Relaxed structures from a DFT study of B2H6 adsorbed on Ge(100)-(2×1), with one Cl on each dimer atom

They can include metastable forms and reference structures, such as a clean host or a free molecule. Learned potentials proposed many of the starting structures, and made any amorphous part.

A slab (B2Cl8Ge56H22), relaxed in r2SCAN+rVV10 with the first 32 atoms held:
88
Lattice="11.3135 0 0 0 11.3135 0 0 0 32" pbc="T T F"
H 3.676 0.848 5.005
H 9.331 0.846 5
H 4.809 1.98 5.005
H 10.467 1.982 5
H 0.846 3.675 5
H 6.505 3.676 5.005
H 1.982 4.811 5
H 7.637 4.809 5.005
H 3.675 6.503 5
H 9.333 6.505 5.005
H 4.811 7.639 5
H 10.465 7.637 5.005
H 0.848 9.333 5.005
H 6.503 9.331 5
H 1.98 10.465 5.005
H 7.639 10.467 5
Ge 2.828 0 5.937
Ge 8.485 0 5.937
Ge 0 2.828 5.937
Ge 5.657 2.828 5.937
Ge 2.828 5.657 5.937
Ge 8.485 5.657 5.937
Ge 0 8.485 5.937
Ge 5.657 8.485 5.937
Ge 1.414 1.414 7.351
Ge 7.071 1.414 7.351
Ge 4.243 4.243 7.351
Ge 9.899 4.243 7.351
Ge 1.414 7.071 7.351
Ge 7.071 7.071 7.351
Ge 4.243 9.899 7.351
Ge 9.899 9.899 7.351
Ge 11.294 0.018 8.758
Ge 2.809 2.848 8.757
Ge 8.505 2.809 8.757
Ge 0.019 5.638 8.758
Ge 5.637 5.677 8.757
Ge 2.848 8.466 8.757
Ge 8.466 8.504 8.757
Ge 5.676 11.294 8.757
Ge 4.242 1.413 10.092
Ge 7.072 4.243 10.092
Ge 9.9 7.072 10.094
Ge 1.414 9.898 10.094
Ge 9.899 1.413 10.242
Ge 1.414 4.243 10.242
Ge 4.243 7.072 10.243
Ge 7.071 9.899 10.242
Ge 2.829 -0.001 11.467
Ge 5.657 2.828 11.463
Ge 8.485 5.658 11.466
Ge 0 8.485 11.471
Ge 0 2.829 11.694
Ge 2.827 5.659 11.696
Ge 5.657 8.485 11.697
Ge 8.486 11.312 11.696
Ge 1.477 1.352 13.006
Ge 7.006 1.476 13.003
Ge 4.307 4.181 13.003
Ge 9.836 4.306 13.006
Ge 7.135 7.009 13.01
Ge 1.351 7.134 13.013
Ge 9.963 9.837 13.014
Ge 4.179 9.962 13.01
Ge 5.135 0.523 14.26
Ge 3.353 2.308 14.254
Ge 7.96 3.349 14.253
Ge 6.179 5.134 14.259
Ge 10.792 6.174 14.265
Ge 9.009 7.961 14.266
Ge 2.305 9.009 14.265
Ge 0.523 10.796 14.265
Cl 0.01 0.022 16.284
Cl 5.653 0.009 16.282
Cl 2.845 2.837 16.275
Cl 8.47 2.82 16.274
Cl 11.307 5.631 16.283
Cl 5.661 5.651 16.281
Cl 2.822 8.489 16.286
Cl 8.49 8.481 16.287
H 0.051 2.791 18.045
H 1.481 1.725 19.033
H 9.889 1.739 18.976
B 0.908 2.766 19.042
B 10.471 2.776 19.01
H 9.897 3.816 19.025
H 1.49 3.803 19.074
H 0.014 2.75 20.005

A slab (B2Cl8Ge56H22), relaxed in r2SCAN+rVV10 with the first 32 atoms held:
88
Lattice="11.3135 0 0 0 11.3135 0 0 0 32" pbc="T T F"
H 3.676 0.848 5.005
H 9.331 0.846 5
H 4.809 1.98 5.005
H 10.467 1.982 5
H 0.846 3.675 5
H 6.505 3.676 5.005
H 1.982 4.811 5
H 7.637 4.809 5.005
H 3.675 6.503 5
H 9.333 6.505 5.005
H 4.811 7.639 5
H 10.465 7.637 5.005
H 0.848 9.333 5.005
H 6.503 9.331 5
H 1.98 10.465 5.005
H 7.639 10.467 5
Ge 2.828 0 5.937
Ge 8.485 0 5.937
Ge 0 2.828 5.937
Ge 5.657 2.828 5.937
Ge 2.828 5.657 5.937
Ge 8.485 5.657 5.937
Ge 0 8.485 5.937
Ge 5.657 8.485 5.937
Ge 1.414 1.414 7.351
Ge 7.071 1.414 7.351
Ge 4.243 4.243 7.351
Ge 9.899 4.243 7.351
Ge 1.414 7.071 7.351
Ge 7.071 7.071 7.351
Ge 4.243 9.899 7.351
Ge 9.899 9.899 7.351
Ge 11.294 0.019 8.757
Ge 2.809 2.848 8.757
Ge 8.504 2.809 8.758
Ge 0.019 5.638 8.758
Ge 5.638 5.676 8.758
Ge 2.848 8.465 8.758
Ge 8.466 8.504 8.758
Ge 5.676 11.294 8.757
Ge 4.243 1.415 10.092
Ge 7.071 4.243 10.095
Ge 9.9 7.07 10.095
Ge 1.414 9.899 10.093
Ge 9.899 1.415 10.242
Ge 1.415 4.243 10.243
Ge 4.242 7.07 10.243
Ge 7.071 9.899 10.242
Ge 2.829 0 11.464
Ge 5.656 2.829 11.469
Ge 8.485 5.657 11.47
Ge 0.001 8.485 11.469
Ge 8.486 0 11.696
Ge -0.001 2.83 11.696
Ge 2.829 5.656 11.699
Ge 5.658 8.483 11.696
Ge 1.478 1.352 13.005
Ge 7.01 1.478 13.008
Ge 4.305 4.179 13.013
Ge 9.836 4.306 13.011
Ge 7.134 7.007 13.012
Ge 1.352 7.133 13.013
Ge 9.961 9.836 13.009
Ge 4.18 9.961 13.004
Ge 5.136 0.52 14.255
Ge 3.352 2.301 14.262
Ge 7.963 3.349 14.265
Ge 6.179 5.134 14.266
Ge 10.792 6.179 14.266
Ge 9.008 7.963 14.266
Ge 2.306 9.011 14.261
Ge 0.523 10.793 14.256
Cl 0.02 0.001 16.281
Cl 2.835 2.787 16.293
Cl 8.485 2.823 16.284
Cl 0.004 5.656 16.284
Cl 5.652 5.654 16.285
Cl 2.823 8.524 16.292
Cl 8.487 8.489 16.284
Cl 5.644 11.311 16.279
H 2.844 0.011 18.187
B 1.968 0.009 19.167
B 3.72 0.049 19.167
H 1.369 1.036 19.151
H 4.273 1.101 19.152
H 1.412 10.273 19.188
H 4.321 10.337 19.187
H 2.844 0.046 20.146

A slab (B2Cl8Ge56H22), relaxed in r2SCAN+rVV10 with the first 32 atoms held:
88
Lattice="11.3135 0 0 0 11.3135 0 0 0 32" pbc="T T F"
H 3.676 0.848 5.005
H 9.331 0.846 5
H 4.809 1.98 5.005
H 10.467 1.982 5
H 0.846 3.675 5
H 6.505 3.676 5.005
H 1.982 4.811 5
H 7.637 4.809 5.005
H 3.675 6.503 5
H 9.333 6.505 5.005
H 4.811 7.639 5
H 10.465 7.637 5.005
H 0.848 9.333 5.005
H 6.503 9.331 5
H 1.98 10.465 5.005
H 7.639 10.467 5
Ge 2.828 0 5.937
Ge 8.485 0 5.937
Ge 0 2.828 5.937
Ge 5.657 2.828 5.937
Ge 2.828 5.657 5.937
Ge 8.485 5.657 5.937
Ge 0 8.485 5.937
Ge 5.657 8.485 5.937
Ge 1.414 1.414 7.351
Ge 7.071 1.414 7.351
Ge 4.243 4.243 7.351
Ge 9.899 4.243 7.351
Ge 1.414 7.071 7.351
Ge 7.071 7.071 7.351
Ge 4.243 9.899 7.351
Ge 9.899 9.899 7.351
Ge 11.294 0.018 8.758
Ge 2.809 2.848 8.758
Ge 8.505 2.809 8.758
Ge 0.019 5.638 8.758
Ge 5.638 5.676 8.758
Ge 2.848 8.466 8.758
Ge 8.466 8.504 8.758
Ge 5.676 11.294 8.758
Ge 4.242 1.413 10.094
Ge 7.071 4.243 10.094
Ge 9.9 7.072 10.096
Ge 1.414 9.898 10.096
Ge 9.899 1.413 10.243
Ge 1.414 4.243 10.243
Ge 4.243 7.072 10.243
Ge 7.071 9.899 10.244
Ge 5.657 2.828 11.466
Ge 8.485 5.658 11.468
Ge 0 8.486 11.473
Ge 2.829 11.312 11.469
Ge 0 2.828 11.696
Ge 2.828 5.658 11.697
Ge 5.657 8.485 11.699
Ge 8.486 11.311 11.698
Ge 1.477 1.351 13.009
Ge 7.007 1.476 13.006
Ge 4.307 4.181 13.007
Ge 9.836 4.305 13.007
Ge 7.135 7.008 13.013
Ge 1.351 7.133 13.014
Ge 9.963 9.836 13.016
Ge 4.179 9.961 13.013
Ge 5.135 0.523 14.264
Ge 3.352 2.308 14.257
Ge 7.963 3.348 14.258
Ge 6.18 5.133 14.264
Ge 10.791 6.175 14.267
Ge 9.009 7.961 14.269
Ge 2.304 9.008 14.269
Ge 0.523 10.796 14.268
Cl 0.009 0.011 16.291
Cl 5.656 0.013 16.286
Cl 2.838 2.828 16.28
Cl 8.479 2.825 16.279
Cl 5.664 5.649 16.287
Cl 11.312 5.637 16.285
Cl 2.819 8.483 16.29
Cl 8.49 8.478 16.291
H 0.091 2.775 18.169
B 0.902 3.144 19.136
H 9.668 3.29 19.106
H 1.081 4.317 19.059
H 10.405 1.353 19.235
H 1.807 2.376 19.201
B 10.577 2.527 19.161
H 0.071 2.906 20.125

A slab (B2Cl8Ge56H22), relaxed in r2SCAN+rVV10 with the first 32 atoms held:
88
Lattice="11.3135 0 0 0 11.3135 0 0 0 32" pbc="T T F"
H 3.676 0.848 5.005
H 9.331 0.846 5
H 4.809 1.98 5.005
H 10.467 1.982 5
H 0.846 3.675 5
H 6.505 3.676 5.005
H 1.982 4.811 5
H 7.637 4.809 5.005
H 3.675 6.503 5
H 9.333 6.505 5.005
H 4.811 7.639 5
H 10.465 7.637 5.005
H 0.848 9.333 5.005
H 6.503 9.331 5
H 1.98 10.465 5.005
H 7.639 10.467 5
Ge 2.828 0 5.937
Ge 8.485 0 5.937
Ge 0 2.828 5.937
Ge 5.657 2.828 5.937
Ge 2.828 5.657 5.937
Ge 8.485 5.657 5.937
Ge 0 8.485 5.937
Ge 5.657 8.485 5.937
Ge 1.414 1.414 7.351
Ge 7.071 1.414 7.351
Ge 4.243 4.243 7.351
Ge 9.899 4.243 7.351
Ge 1.414 7.071 7.351
Ge 7.071 7.071 7.351
Ge 4.243 9.899 7.351
Ge 9.899 9.899 7.351
Ge 11.294 0.019 8.757
Ge 2.809 2.848 8.757
Ge 8.505 2.809 8.757
Ge 0.019 5.638 8.758
Ge 5.637 5.677 8.757
Ge 2.848 8.466 8.757
Ge 8.466 8.504 8.758
Ge 5.676 11.293 8.757
Ge 4.241 1.413 10.091
Ge 7.071 4.243 10.091
Ge 9.899 7.071 10.095
Ge 1.413 9.897 10.093
Ge 9.899 1.413 10.242
Ge 1.414 4.243 10.242
Ge 4.242 7.071 10.243
Ge 7.071 9.898 10.243
Ge 5.656 2.828 11.461
Ge 8.484 5.658 11.468
Ge 0 8.484 11.469
Ge 2.828 11.311 11.466
Ge -0.001 2.828 11.695
Ge 2.827 5.658 11.696
Ge 5.657 8.484 11.698
Ge 8.486 11.312 11.695
Ge 1.475 1.349 13.006
Ge 7.007 1.477 13.002
Ge 4.306 4.179 13.002
Ge 9.836 4.306 13.009
Ge 7.132 7.007 13.013
Ge 1.351 7.134 13.012
Ge 9.962 9.836 13.011
Ge 4.179 9.96 13.009
Ge 5.134 0.524 14.256
Ge 3.35 2.305 14.252
Ge 7.962 3.347 14.257
Ge 6.177 5.129 14.262
Ge 10.79 6.179 14.264
Ge 9.006 7.963 14.264
Ge 2.306 9.008 14.264
Ge 0.522 10.791 14.264
Cl 0.006 0.003 16.283
Cl 5.646 0.034 16.289
Cl 2.848 2.817 16.281
Cl 8.463 2.818 16.279
Cl 5.649 5.616 16.288
Cl 11.311 5.654 16.282
Cl 2.833 8.491 16.283
Cl 8.481 8.488 16.281
H 5.332 2.517 18.271
H 6.691 3.872 18.973
H 7.036 1.831 19.149
B 6.295 2.761 19.13
B 4.58 2.485 19.349
H 3.842 3.417 19.331
H 4.184 1.375 19.512
H 5.544 2.728 20.207
